Relaxed crystal structures

BaFe12O19 (P63/mmc), relaxed in r2SCAN+U:
{"group": "P6_3/mmc", "cell": {"a": 5.912, "c": 23.184}, "sites": [["Ba", "2c", "1/3", "2/3", 0.25], ["Fe", "2a", 0, 0, 0], ["Fe", "2b", 0, 0, 0.25], ["Fe", "4f", "1/3", "2/3", 0.5273], ["Fe", "4f", "1/3", "2/3", 0.6904], ["Fe", "12k", 0.1686, 0.3372, 0.1083], ["O", "4e", 0, 0, 0.1514], ["O", "4f", "1/3", "2/3", 0.0548], ["O", "6h", 0.818, 0.636, 0.25], ["O", "12k", 0.1566, 0.3132, 0.5521], ["O", "12k", 0.4977, -0.0046, 0.1494]]}

LaFe12O19 (P63/mmc), relaxed in r2SCAN+U:
{"group": "P6_3/mmc", "cell": {"a": 5.913, "c": 22.804}, "sites": [["La", "2c", "1/3", "2/3", 0.25], ["Fe", "2a", 0, 0, 0], ["Fe", "2b", 0, 0, 0.25], ["Fe", "4f", "1/3", "2/3", 0.5279], ["Fe", "4f", "1/3", "2/3", 0.6897], ["Fe", "12k", 0.1675, 0.335, 0.1087], ["O", "4e", 0, 0, 0.1539], ["O", "4f", "1/3", "2/3", 0.0563], ["O", "6h", 0.8182, 0.6364, 0.25], ["O", "12k", 0.1611, 0.3222, 0.5562], ["O", "12k", 0.4899, 0.9798, 0.1558]]}
